Relaxed structures from a DFT study of an adatom of Ti on free-standing monolayer arsenene (buckled honeycomb)

They can include metastable forms and reference structures, such as a clean host or a free molecule. Learned potentials proposed many of the starting structures, and made any amorphous part.

A slab (As162Ti, charge +2), relaxed in r2SCAN+rVV10:
163
Lattice="32.0565 0 0 -16.0283 27.7618 0 0 0 17" pbc="T T F"
As -14.927 27.412 6.736
As 8.863 3.093 7.28
As 12.454 3.068 7.266
As 16.031 3.075 7.297
As 10.658 6.192 7.306
As 14.245 6.179 7.287
As 17.825 6.179 7.35
As 21.371 -0.002 7.393
As 19.609 3.085 7.363
As 12.455 9.277 7.367
As 16.039 9.272 7.388
As 3.565 24.658 7.44
As 7.146 24.669 7.449
As -8.967 27.684 7.381
As -5.383 27.717 7.378
As -1.806 27.729 7.36
As 1.771 27.744 7.363
As 24.949 0.014 7.476
As 23.194 3.1 7.484
As 7.059 6.208 7.485
As 21.402 6.183 7.468
As 8.866 9.282 7.466
As 19.616 9.271 7.485
As 10.67 12.358 7.478
As 14.255 12.36 7.467
As 17.83 12.357 7.543
As 12.475 15.434 7.527
As 10.71 18.544 7.544
As 5.345 21.581 7.521
As 8.923 21.6 7.506
As -3.567 24.639 7.508
As -0.004 24.649 7.467
As 10.725 24.712 7.52
As 14.239 24.715 7.489
As 5.226 3.138 7.573
As 24.98 6.179 7.648
As 23.19 9.266 7.629
As 7.098 12.365 7.604
As 16.053 15.44 7.616
As 8.901 15.451 7.556
As 3.553 18.496 7.643
As 7.125 18.513 7.57
As 14.276 18.503 7.621
As -1.793 21.564 7.628
As 1.775 21.57 7.567
As 12.522 21.646 7.568
As -7.148 24.623 7.603
As 26.785 3.085 7.741
As 5.296 9.285 7.695
As 21.397 12.351 7.652
As 5.327 15.428 7.665
As 19.609 15.434 7.721
As -0.009 18.489 7.718
As -5.364 21.563 7.712
As -5.297 9.247 7.817
As -7.093 12.337 7.774
As 3.534 12.339 7.785
As -8.888 15.424 7.787
As -5.335 15.419 7.831
As -1.781 15.409 7.836
As 1.769 15.412 7.778
As -7.132 18.505 7.824
As -3.57 18.49 7.777
As 17.84 18.511 7.81
As -8.935 21.581 7.835
As 16.105 21.554 7.784
As 28.632 0.105 7.895
As -3.493 6.151 7.921
As 3.487 6.187 7.882
As -3.544 12.33 7.877
As -0.002 12.321 7.903
As -10.682 18.506 7.851
As -14.08 24.431 7.938
As -10.735 24.678 7.854
As -1.754 9.231 7.98
As 1.751 9.229 7.957
As 19.583 21.58 7.986
As 0.011 6.083 8.23
As -1.615 3.004 8.427
As -12.936 27.717 8.364
As 16.136 25.989 8.542
As 1.729 3.037 8.645
As 10.679 4.108 8.639
As 14.231 4.112 8.646
Ti 0.132 0.89 8.692
As 16.006 1.044 8.707
As 19.57 1.034 8.742
As 8.851 1.076 8.7
As 12.434 1.054 8.7
As 17.793 4.109 8.702
As 12.465 7.181 8.683
As 16.012 7.179 8.706
As 5.419 1.038 8.82
As 23.124 1.021 8.814
As 7.188 4.103 8.786
As 21.351 4.103 8.803
As 8.935 7.182 8.779
As 19.567 7.177 8.8
As 10.701 10.267 8.804
As 14.241 10.258 8.773
As 17.791 10.251 8.839
As -1.776 25.734 8.818
As 1.787 25.728 8.794
As 5.347 25.722 8.793
As 23.12 7.176 8.948
As 12.466 13.349 8.861
As 16.013 13.332 8.912
As 8.938 13.38 8.917
As 10.708 16.472 8.911
As 8.924 19.565 8.914
As 12.482 19.571 8.945
As 3.575 22.649 8.882
As 7.136 22.644 8.864
As 0.012 22.653 8.927
As 10.695 22.653 8.893
As -5.331 25.739 8.859
As 8.897 25.724 8.851
As 26.607 0.985 9.031
As 24.891 4.107 8.989
As 5.425 7.211 9.045
As 7.172 10.292 8.959
As 21.347 10.251 8.958
As 19.573 13.324 9.012
As 14.225 16.424 8.962
As 7.152 16.474 8.973
As 1.799 19.568 9.02
As 5.363 19.564 8.953
As -3.548 22.657 8.99
As 14.28 22.712 8.983
As 12.51 25.656 8.983
As -8.841 25.791 8.98
As 24.905 10.255 9.114
As 23.136 13.334 9.114
As 5.381 13.385 9.062
As 17.791 16.397 9.095
As 3.588 16.478 9.075
As 15.974 19.481 9.119
As -1.767 19.566 9.087
As -7.102 22.654 9.101
As 26.666 7.166 9.163
As 3.612 10.302 9.192
As -5.357 13.361 9.208
As 1.807 13.391 9.208
As -7.129 16.443 9.196
As 21.365 16.409 9.167
As -3.558 16.464 9.198
As 0.015 16.478 9.161
As -8.899 19.531 9.226
As -5.33 19.554 9.156
As 28.38 4.116 9.324
As 3.812 4.196 9.314
As -3.585 10.284 9.272
As 0.009 10.305 9.343
As -1.78 13.382 9.257
As 19.594 19.465 9.276
As -10.652 22.64 9.28
As -1.836 7.22 9.425
As 1.853 7.233 9.422
As 17.737 22.471 9.394
As -12.467 25.524 9.423
As 29.949 0.958 9.801
As -0.024 4.236 9.899
As 2.051 1.135 10.264

A slab (As72Ti, charge +1, net moment 1 μB), relaxed in rev-vdW-DF2:
73
Lattice="21.5585 0 0 -10.7793 18.6702 0 0 0 17" pbc="T T F"
As 10.825 18.265 6.774
As 8.966 3.126 7.927
As 12.592 3.125 7.929
As -3.598 18.653 7.914
As -0.002 18.657 7.885
As 3.593 18.654 7.914
As 10.78 6.247 7.997
As -8.866 15.483 7.984
As -1.805 15.519 7.986
As 1.801 15.519 7.983
As 8.867 15.491 7.966
As 5.396 15.573 8.047
As 5.343 3.103 8.109
As 16.214 3.102 8.108
As 7.164 6.238 8.056
As 14.395 6.238 8.058
As 8.972 9.343 8.08
As 12.588 9.344 8.085
As -3.596 12.428 8.122
As -0.002 12.4 8.129
As 3.592 12.427 8.114
As 10.782 12.427 8.074
As -7.188 12.458 8.125
As 7.188 12.459 8.11
As -5.402 15.575 8.06
As -5.372 9.335 8.162
As 5.372 9.337 8.156
As 3.403 0.076 8.311
As 18.138 0.076 8.295
As -3.551 6.212 8.252
As 3.552 6.214 8.253
As -1.783 9.299 8.265
As 1.781 9.298 8.263
As 0.001 6.137 8.502
As -1.688 3.044 8.7
As 1.696 3.047 8.712
As 10.78 16.891 8.809
Ti 0.01 0.856 8.864
As 8.989 1.035 9.293
As 12.565 1.034 9.294
As 10.779 4.134 9.333
As -0.001 16.617 9.331
As 5.488 0.999 9.444
As 16.071 0.997 9.443
As 7.224 4.14 9.414
As 14.336 4.14 9.415
As 8.992 7.244 9.438
As 12.566 7.243 9.44
As -3.561 16.631 9.382
As 3.56 16.629 9.377
As 5.434 7.252 9.549
As 7.204 10.379 9.516
As 10.777 10.363 9.481
As 14.356 10.375 9.525
As -5.389 13.521 9.497
As -1.795 13.512 9.477
As 1.794 13.511 9.473
As 5.387 13.52 9.484
As 9.017 13.498 9.484
As 12.539 13.489 9.501
As -7.211 16.555 9.508
As 7.207 16.554 9.492
As 16.126 7.248 9.551
As -3.612 10.395 9.585
As -0.001 10.399 9.632
As 3.611 10.396 9.58
As 3.726 4.166 9.694
As 17.839 4.16 9.688
As -1.847 7.281 9.747
As 1.846 7.283 9.748
As -0.001 4.222 10.134
As 2.132 1.047 10.226
As 19.429 1.037 10.201

A slab (As162Ti, charge +1, net moment 1 μB), relaxed in r2SCAN+rVV10:
163
Lattice="32.0565 0 0 -16.0283 27.7618 0 0 0 17" pbc="T T F"
As 16.039 27.313 6.75
As 8.893 3.093 8.047
As 12.464 3.086 8.004
As 16.026 3.086 7.987
As 19.589 3.086 7.979
As 23.165 3.092 8.012
As 14.244 6.187 8.035
As 17.808 6.188 8.022
As 21.376 6.189 8.038
As 14.108 24.592 8.05
As -5.335 27.749 8.026
As -1.78 27.748 8.014
As 1.776 27.747 8.003
As 5.333 27.746 8
As 8.901 27.743 8.038
As 10.679 6.188 8.07
As 24.953 6.183 8.12
As 12.46 9.279 8.139
As 16.026 9.28 8.116
As 19.594 9.281 8.119
As -14.105 24.593 8.053
As 3.557 24.648 8.083
As 7.125 24.647 8.112
As -7.125 24.65 8.126
As -3.559 24.65 8.093
As -0.001 24.65 8.084
As -8.9 27.746 8.063
As 5.309 3.072 8.217
As 26.75 3.071 8.188
As 7.105 6.182 8.153
As 8.891 9.276 8.191
As 23.166 9.278 8.161
As 10.678 12.358 8.249
As 14.244 12.362 8.22
As 17.81 12.363 8.213
As 21.377 12.36 8.23
As -8.909 21.583 8.24
As -5.345 21.568 8.214
As -1.782 21.565 8.198
As 1.781 21.564 8.198
As 5.345 21.566 8.212
As 8.909 21.58 8.238
As 16.028 21.563 8.215
As -10.681 24.691 8.189
As 10.681 24.687 8.177
As -3.524 6.161 8.307
As 3.527 6.161 8.329
As -5.32 9.264 8.261
As 5.322 9.263 8.288
As -3.55 12.339 8.344
As -7.112 12.353 8.278
As 7.112 12.351 8.302
As -8.901 15.434 8.302
As -5.338 15.424 8.33
As 5.339 15.422 8.346
As 8.9 15.433 8.316
As 12.463 15.434 8.291
As 16.028 15.438 8.279
As 19.593 15.436 8.283
As -10.687 18.515 8.299
As -7.126 18.503 8.299
As -3.561 18.491 8.297
As 0.001 18.488 8.3
As 3.562 18.49 8.304
As 7.126 18.501 8.307
As 10.687 18.514 8.304
As 14.242 18.507 8.295
As 17.814 18.508 8.294
As -12.466 21.596 8.265
As 12.467 21.596 8.265
As 3.414 0.069 8.411
As 28.641 0.066 8.391
As -1.761 9.235 8.383
As 1.765 9.235 8.394
As 0.002 12.327 8.388
As 3.552 12.338 8.361
As -1.777 15.413 8.356
As 1.78 15.413 8.363
As 0.002 6.086 8.551
Ti 0.003 0.848 8.838
As -1.691 3.018 8.758
As 1.694 3.017 8.773
As 16.029 25.984 8.78
As 8.924 1.031 9.405
As 12.475 1.034 9.384
As 16.03 1.035 9.37
As 19.584 1.035 9.361
As 23.132 1.032 9.374
As 10.697 4.106 9.404
As 14.251 4.109 9.375
As 17.81 4.109 9.362
As 21.362 4.107 9.371
As 12.475 7.182 9.449
As 16.031 7.182 9.426
As 19.585 7.182 9.426
As -5.329 25.724 9.446
As -1.777 25.722 9.432
As 1.779 25.723 9.424
As 5.33 25.727 9.428
As 5.436 0.995 9.548
As 26.619 0.996 9.523
As 7.164 4.109 9.499
As 24.892 4.109 9.464
As 8.924 7.18 9.503
As 23.133 7.18 9.47
As 14.252 10.264 9.531
As 17.808 10.264 9.521
As 21.363 10.262 9.541
As -3.557 22.645 9.54
As 0 22.644 9.531
As 3.557 22.647 9.536
As -8.869 25.738 9.502
As 8.868 25.74 9.484
As 5.383 7.177 9.62
As 26.672 7.176 9.591
As 7.142 10.265 9.633
As 10.696 10.264 9.565
As 24.914 10.264 9.605
As 12.471 13.354 9.631
As 16.03 13.355 9.614
As 19.588 13.353 9.619
As 23.142 13.356 9.646
As -5.34 19.554 9.648
As -1.781 19.557 9.642
As 1.78 19.558 9.645
As 16.028 19.551 9.649
As -7.114 22.643 9.569
As 7.114 22.646 9.563
As -10.679 22.657 9.603
As 10.678 22.658 9.599
As 14.285 22.654 9.584
As 17.772 22.653 9.585
As -12.493 25.659 9.583
As 12.49 25.661 9.572
As 3.685 4.134 9.746
As 28.37 4.134 9.722
As -3.582 10.271 9.703
As 3.579 10.272 9.722
As -5.354 13.36 9.695
As -1.788 13.364 9.743
As 5.353 13.361 9.716
As 8.916 13.358 9.666
As 14.248 16.449 9.668
As 17.81 16.449 9.665
As -7.13 16.457 9.69
As -3.565 16.459 9.708
As -0.001 16.462 9.721
As 3.564 16.46 9.719
As 7.13 16.458 9.704
As 10.693 16.456 9.682
As 21.365 16.454 9.673
As -8.906 19.556 9.66
As 5.34 19.556 9.653
As 8.907 19.558 9.664
As 12.472 19.553 9.669
As 19.586 19.552 9.668
As -1.829 7.199 9.789
As 1.824 7.199 9.801
As -0.002 10.276 9.774
As 1.785 13.365 9.752
As -0.005 4.182 10.148
As 29.982 1.024 10.232
As 2.069 1.024 10.25

A slab (As72Ti), relaxed in rev-vdW-DF2:
73
Lattice="21.5585 0 0 -10.7793 18.6702 0 0 0 17" pbc="T T F"
As 10.779 18.293 6.777
As -8.877 15.516 8.022
As 8.875 15.514 8.024
As 7.209 0.002 8.124
As 10.779 0.003 8.082
As 14.349 0.002 8.123
As -1.799 15.525 8.132
As 1.799 15.525 8.133
As 8.973 3.129 8.18
As 12.585 3.129 8.178
As 10.779 6.244 8.226
As 8.973 9.342 8.248
As 12.585 9.343 8.245
As -7.189 12.449 8.225
As -3.594 12.422 8.234
As 0 12.396 8.245
As 3.594 12.421 8.237
As 7.189 12.448 8.229
As 10.779 12.443 8.164
As -5.383 15.581 8.169
As 5.382 15.58 8.171
As 5.372 3.087 8.326
As 16.186 3.087 8.321
As 7.176 6.232 8.272
As 14.382 6.232 8.268
As -5.38 9.321 8.308
As 5.38 9.321 8.313
As 3.514 0.106 8.391
As 18.045 0.105 8.389
As -3.572 6.2 8.403
As 3.573 6.2 8.408
As -1.788 9.289 8.378
As 1.789 9.289 8.381
As 0.001 6.137 8.596
As -1.718 3.055 8.749
Ti 0.001 0.875 8.825
As 1.719 3.055 8.752
As 10.779 16.929 8.796
As 9.006 1.015 9.511
As 12.553 1.015 9.509
As -3.562 16.608 9.532
As 0 16.601 9.488
As 3.561 16.609 9.533
As 7.218 4.145 9.647
As 10.78 4.143 9.58
As 14.342 4.146 9.643
As 8.993 7.269 9.643
As 12.567 7.269 9.64
As 10.78 10.406 9.611
As -5.39 13.518 9.591
As -1.793 13.496 9.592
As 1.793 13.497 9.594
As 5.389 13.518 9.595
As 9.015 13.523 9.56
As 12.544 13.524 9.558
As -7.216 16.565 9.56
As 7.216 16.565 9.562
As 5.503 0.975 9.656
As 16.056 0.975 9.652
As 5.423 7.255 9.726
As 16.136 7.255 9.721
As -3.605 10.393 9.699
As -0.001 10.387 9.735
As 3.604 10.393 9.703
As 7.199 10.391 9.661
As 14.36 10.391 9.656
As 3.689 4.141 9.842
As 17.869 4.141 9.838
As -1.838 7.271 9.858
As 1.837 7.271 9.861
As 2.11 1.015 10.223
As 19.449 1.016 10.22
As -0.001 4.187 10.18

A slab (As162Ti), relaxed in r2SCAN+rVV10:
163
Lattice="32.0565 0 0 -16.0283 27.7618 0 0 0 17" pbc="T T F"
As 16.041 27.4 6.77
As -14.113 24.622 8.073
As 14.12 24.624 8.058
As 10.718 -0.001 8.228
As 21.337 0.002 8.211
As 24.88 0.006 8.235
As 12.47 3.089 8.238
As 16.029 3.091 8.228
As 19.587 3.092 8.239
As 16.032 21.587 8.249
As -0.002 24.656 8.246
As 3.55 24.657 8.236
As 7.11 24.661 8.238
As 10.661 24.703 8.245
As -1.771 27.758 8.219
As 1.77 27.759 8.213
As 7.176 0.001 8.26
As 8.904 3.091 8.286
As 23.152 3.096 8.284
As 10.686 6.181 8.286
As 14.249 6.185 8.261
As 17.811 6.186 8.269
As 21.371 6.185 8.306
As 8.898 9.263 8.348
As 12.467 9.272 8.311
As 16.031 9.275 8.312
As 19.594 9.274 8.34
As 10.687 18.512 8.345
As 14.246 18.517 8.349
As -12.462 21.597 8.332
As -8.901 21.585 8.339
As -5.339 21.568 8.332
As -1.781 21.564 8.321
As 1.776 21.565 8.31
As 5.335 21.57 8.297
As 8.9 21.588 8.289
As 12.466 21.599 8.295
As -10.659 24.7 8.281
As -7.112 24.658 8.274
As -3.554 24.656 8.254
As 28.534 0.103 8.446
As 5.34 3.054 8.424
As 26.717 3.059 8.419
As 7.118 6.169 8.357
As 24.937 6.174 8.377
As 5.329 9.245 8.432
As 23.158 9.267 8.39
As 7.115 12.337 8.397
As 10.684 12.351 8.356
As 14.25 12.359 8.351
As 17.813 12.359 8.371
As 21.375 12.353 8.407
As -8.902 15.425 8.436
As 5.335 15.411 8.409
As 8.902 15.425 8.373
As 12.469 15.436 8.366
As 16.032 15.441 8.38
As 19.593 15.436 8.409
As -10.685 18.511 8.399
As -7.124 18.497 8.408
As -3.561 18.482 8.406
As -0.003 18.479 8.398
As 3.555 18.484 8.375
As 7.121 18.499 8.353
As 17.818 18.517 8.371
As 3.525 0.102 8.463
As 3.549 6.149 8.49
As -3.552 6.153 8.5
As -5.333 9.249 8.466
As -1.772 9.221 8.54
As 1.766 9.219 8.528
As -7.117 12.339 8.453
As -3.557 12.323 8.496
As -0.004 12.309 8.51
As 3.55 12.321 8.462
As -5.341 15.411 8.46
As -1.781 15.398 8.47
As 1.774 15.399 8.45
As -0.001 6.088 8.665
As 16.03 26.03 8.739
Ti 0.001 0.855 8.819
As -1.724 3.036 8.789
As 1.724 3.036 8.792
As 8.957 1.014 9.623
As 12.491 1.025 9.6
As 16.029 1.026 9.591
As 19.568 1.022 9.592
As 23.102 1.01 9.608
As 10.705 4.11 9.636
As 14.252 4.112 9.609
As 17.803 4.111 9.612
As 21.352 4.106 9.643
As 16.026 7.195 9.65
As 7.114 22.63 9.645
As 10.679 22.656 9.639
As 14.275 22.681 9.597
As 17.775 22.682 9.615
As -12.5 25.677 9.617
As -8.869 25.718 9.647
As -5.323 25.712 9.616
As -1.774 25.709 9.607
As 1.777 25.708 9.598
As 5.326 25.709 9.59
As 8.869 25.716 9.612
As 12.497 25.675 9.593
As 5.467 0.966 9.743
As 26.59 0.962 9.725
As 7.163 4.108 9.723
As 24.894 4.103 9.727
As 8.927 7.191 9.697
As 12.476 7.196 9.654
As 19.577 7.193 9.674
As 23.129 7.187 9.726
As 10.695 10.281 9.708
As 14.248 10.283 9.695
As 17.802 10.282 9.713
As 8.913 13.369 9.747
As 12.468 13.374 9.73
As 16.024 13.376 9.741
As 10.686 16.466 9.734
As 14.244 16.473 9.741
As -1.778 19.544 9.748
As 1.783 19.543 9.734
As 5.342 19.545 9.714
As 8.905 19.557 9.701
As 12.464 19.565 9.707
As 16.024 19.584 9.697
As 19.585 19.566 9.747
As -7.111 22.631 9.687
As -3.554 22.63 9.672
As 0.002 22.628 9.662
As 3.559 22.629 9.65
As -10.682 22.658 9.682
As 5.381 7.181 9.794
As 26.677 7.177 9.816
As 3.579 10.27 9.845
As 7.142 10.276 9.763
As 21.358 10.278 9.751
As 24.915 10.272 9.81
As -5.351 13.362 9.846
As 5.354 13.363 9.795
As 19.582 13.372 9.771
As 23.142 13.367 9.807
As -7.128 16.46 9.811
As -3.562 16.455 9.822
As 0.004 16.453 9.816
As 3.567 16.453 9.786
As 7.13 16.459 9.751
As 17.803 16.473 9.764
As 21.365 16.466 9.791
As -5.338 19.547 9.755
As -8.906 19.558 9.757
As 3.653 4.106 9.895
As 28.404 4.104 9.896
As -1.818 7.182 9.941
As 1.82 7.184 9.934
As -3.575 10.268 9.874
As 0.002 10.267 9.908
As -1.782 13.36 9.87
As 1.789 13.36 9.851
As 2.085 1.01 10.23
As 29.968 1.007 10.22
As -0.001 4.133 10.195

A slab (As72Ti, charge -1, net moment 1 μB), relaxed in rev-vdW-DF2:
73
Lattice="21.5585 0 0 -10.7793 18.6702 0 0 0 17" pbc="T T F"
As 10.785 18.254 6.875
As 7.192 0.017 7.842
As 10.779 0.023 7.762
As 14.367 0.017 7.842
As -1.814 15.532 7.785
As 1.813 15.533 7.785
As 8.977 3.15 7.95
As 12.581 3.15 7.95
As -3.618 12.42 7.936
As 0 12.391 7.894
As 3.618 12.42 7.936
As -8.925 15.527 7.912
As 8.925 15.528 7.911
As -5.423 15.592 7.928
As 5.423 15.592 7.927
As 7.214 12.434 8.045
As 14.345 12.434 8.046
As 5.351 3.094 8.133
As 16.207 3.094 8.133
As 7.182 6.235 8.099
As 10.779 6.249 8.08
As 14.377 6.235 8.099
As -1.803 9.282 8.091
As 1.803 9.282 8.091
As 5.398 9.315 8.084
As 8.982 9.336 8.113
As 12.576 9.336 8.113
As 16.161 9.314 8.084
As 10.779 12.44 8.05
As 18.094 0.113 8.25
As 3.581 6.179 8.203
As 17.977 6.18 8.203
As 3.463 0.114 8.251
As 0 6.154 8.353
As -1.692 3.06 8.514
As 1.692 3.06 8.515
Ti 0.001 0.887 8.883
As 10.78 16.847 8.928
As 0 16.595 9.13
As 9.01 0.999 9.218
As 12.549 0.999 9.218
As -1.784 13.503 9.242
As 1.784 13.503 9.242
As -3.547 16.608 9.223
As 3.547 16.608 9.223
As -5.372 13.523 9.337
As 5.372 13.523 9.337
As 5.519 0.967 9.429
As 16.04 0.967 9.429
As 7.208 4.126 9.439
As 10.779 4.116 9.378
As 14.35 4.126 9.439
As -3.595 10.408 9.42
As 0 10.403 9.409
As 3.595 10.408 9.42
As 8.994 13.508 9.423
As 12.565 13.507 9.424
As -7.206 16.563 9.391
As 7.206 16.563 9.39
As 5.403 7.264 9.518
As 8.984 7.256 9.494
As 12.575 7.256 9.495
As 16.155 7.264 9.518
As 7.176 10.387 9.48
As 10.779 10.4 9.487
As 14.383 10.387 9.481
As -1.839 7.296 9.605
As 1.839 7.295 9.605
As 3.692 4.138 9.669
As 17.867 4.138 9.669
As 0 4.218 9.934
As 2.187 1.108 10.125
As 19.372 1.108 10.124

A slab (As162Ti, charge -1, net moment 1 μB), relaxed in r2SCAN+rVV10:
163
Lattice="32.0565 0 0 -16.0283 27.7618 0 0 0 17" pbc="T T F"
As 16.039 27.379 6.88
As -0.001 24.672 7.744
As 10.704 0.019 7.823
As 14.251 0.014 7.782
As 17.803 0.013 7.775
As 21.352 0.016 7.808
As 16.026 3.102 7.843
As -3.565 18.485 7.838
As 0.001 18.481 7.832
As 3.568 18.484 7.848
As -5.352 21.581 7.805
As -1.783 21.575 7.772
As 1.784 21.574 7.773
As 5.353 21.58 7.81
As -7.137 24.678 7.83
As -3.565 24.674 7.762
As 3.564 24.672 7.758
As 7.137 24.676 7.826
As 7.153 0.021 7.923
As 24.906 0.019 7.908
As 12.459 3.103 7.879
As 19.594 3.102 7.861
As 23.168 3.103 7.948
As 14.242 6.186 7.919
As 17.81 6.186 7.908
As -5.346 15.405 7.915
As -1.779 15.391 7.917
As 1.783 15.39 7.925
As 5.348 15.403 7.935
As 23.145 15.415 7.931
As -7.136 18.502 7.872
As 7.137 18.5 7.887
As 10.699 18.507 7.943
As 21.358 18.506 7.928
As -8.923 21.601 7.871
As 8.925 21.599 7.878
As -14.174 24.643 7.873
As 14.175 24.645 7.873
As -10.703 24.729 7.941
As 10.704 24.727 7.939
As 8.888 3.105 7.975
As 10.675 6.18 7.98
As 21.379 6.18 7.953
As 8.896 9.248 8.029
As 23.159 9.25 7.998
As 12.461 9.262 7.977
As 16.026 9.267 7.951
As 19.591 9.262 7.957
As -3.559 12.308 8.004
As 0.002 12.295 8.031
As 3.561 12.306 8.023
As 7.125 12.322 8.006
As 10.685 12.337 7.992
As 14.246 12.348 7.98
As 17.806 12.348 7.97
As 21.369 12.338 7.967
As 24.932 12.324 7.978
As 8.912 15.415 7.954
As 12.472 15.428 7.981
As 16.027 15.435 7.986
As 19.583 15.428 7.967
As 14.248 18.518 7.987
As 17.808 18.518 7.981
As 12.485 21.599 7.966
As 16.029 21.6 7.964
As 19.573 21.598 7.961
As 7.105 6.16 8.09
As 24.951 6.161 8.06
As -1.774 9.207 8.145
As 5.338 9.232 8.093
As 26.719 9.234 8.067
As 5.309 3.06 8.201
As 26.749 3.063 8.178
As 3.556 6.131 8.232
As 28.501 6.134 8.213
As 1.777 9.205 8.156
As 3.467 0.115 8.286
As 28.589 0.113 8.276
As 0 6.099 8.356
As -1.711 3.031 8.515
As 1.708 3.032 8.523
Ti 0.003 0.866 8.902
As 16.03 25.93 8.863
As -3.553 22.623 9.141
As 0 22.622 9.124
As 3.553 22.624 9.142
As -1.775 25.698 9.122
As 1.775 25.698 9.119
As 12.494 1.01 9.195
As 16.03 1.013 9.167
As 19.564 1.011 9.182
As 23.095 1.003 9.247
As 14.256 4.101 9.247
As 17.803 4.102 9.237
As -5.333 19.544 9.203
As -1.778 19.543 9.178
As 1.778 19.543 9.182
As 5.333 19.546 9.213
As -7.105 22.622 9.2
As 7.106 22.625 9.202
As -5.321 25.7 9.16
As 5.321 25.701 9.153
As 8.963 1 9.267
As 10.709 4.098 9.312
As 21.349 4.099 9.287
As 12.48 7.193 9.328
As 16.03 7.192 9.294
As 19.579 7.193 9.308
As 14.252 10.284 9.339
As 17.808 10.283 9.329
As 21.363 10.285 9.343
As -5.347 13.379 9.332
As 16.03 13.373 9.349
As 19.592 13.373 9.337
As 23.151 13.377 9.328
As -7.121 16.465 9.272
As -3.56 16.461 9.256
As -0.001 16.462 9.258
As 3.559 16.462 9.269
As 7.12 16.466 9.292
As 10.677 16.463 9.329
As 21.382 16.46 9.311
As 12.452 19.544 9.341
As 19.608 19.541 9.333
As -8.896 19.552 9.256
As 8.896 19.554 9.269
As 16.03 19.558 9.35
As -10.671 22.645 9.278
As 10.672 22.647 9.283
As 14.255 22.636 9.336
As 17.805 22.633 9.335
As -8.86 25.709 9.265
As 8.86 25.713 9.258
As 24.889 4.101 9.427
As 8.926 7.193 9.402
As 23.13 7.195 9.372
As -3.578 10.296 9.439
As 7.136 10.293 9.414
As 10.694 10.286 9.369
As 24.919 10.294 9.385
As -1.784 13.378 9.352
As 1.781 13.379 9.361
As 5.345 13.379 9.356
As 8.906 13.378 9.354
As 12.467 13.374 9.355
As 14.246 16.462 9.357
As 17.814 16.461 9.35
As -12.494 25.658 9.375
As 12.493 25.66 9.373
As 5.486 0.951 9.48
As 26.571 0.957 9.463
As 7.165 4.098 9.455
As 5.372 7.203 9.51
As 26.681 7.206 9.484
As -0.002 10.294 9.484
As 3.574 10.294 9.459
As -1.82 7.216 9.607
As 1.813 7.214 9.618
As 3.649 4.123 9.691
As 28.404 4.127 9.674
As -0.005 4.168 9.899
As 2.192 1.116 10.12
As 29.865 1.116 10.11

A slab (As72Ti, charge -2), relaxed in rev-vdW-DF2:
73
Lattice="21.5585 0 0 -10.7793 18.6702 0 0 0 17" pbc="T T F"
As 10.788 18.28 6.883
As 10.78 0.037 7.614
As -1.819 15.539 7.626
As 1.818 15.538 7.624
As 7.181 0.028 7.718
As 14.379 0.027 7.713
As 0 12.382 7.743
As 8.995 3.158 7.826
As 12.563 3.158 7.822
As -3.637 12.415 7.801
As 3.636 12.413 7.802
As -8.93 15.534 7.831
As 8.928 15.532 7.828
As -5.439 15.6 7.819
As 5.438 15.597 7.817
As 5.328 3.099 8.026
As 16.232 3.1 8.018
As 7.177 6.237 8
As 10.779 6.247 8.002
As 14.381 6.239 7.995
As -1.811 9.272 7.999
As 1.81 9.269 8.001
As 5.399 9.322 7.981
As 8.981 9.33 8.041
As 12.577 9.331 8.041
As 16.159 9.324 7.979
As 7.22 12.423 7.959
As 10.78 12.435 7.973
As 14.338 12.425 7.959
As 3.564 6.162 8.135
As 17.995 6.166 8.13
As 3.428 0.132 8.197
As 18.133 0.129 8.192
As 0 6.157 8.354
As -1.611 3.048 8.492
As 1.611 3.049 8.494
Ti 0.002 0.876 8.923
As 10.778 16.812 8.903
As 0 16.588 8.968
As 9.015 1.001 9.079
As 12.547 1.001 9.076
As -1.779 13.511 9.08
As 1.779 13.511 9.08
As -3.538 16.612 9.081
As 3.537 16.612 9.078
As -5.366 13.526 9.218
As 5.365 13.524 9.218
As 5.524 0.977 9.324
As 16.039 0.977 9.316
As 7.188 4.116 9.318
As 10.781 4.099 9.273
As 14.372 4.117 9.311
As -3.6 10.425 9.306
As 0 10.416 9.287
As 3.6 10.424 9.308
As 8.994 13.508 9.337
As 12.564 13.507 9.339
As -7.208 16.569 9.302
As 7.207 16.567 9.299
As 8.973 7.244 9.409
As 12.586 7.245 9.406
As 5.395 7.255 9.419
As 16.164 7.256 9.414
As 7.166 10.381 9.397
As 10.779 10.397 9.411
As 14.393 10.383 9.396
As -1.865 7.321 9.547
As 1.863 7.318 9.549
As 3.733 4.137 9.611
As 17.827 4.138 9.603
As -0.001 4.238 9.942
As 2.207 1.105 10.117
As 19.351 1.105 10.112
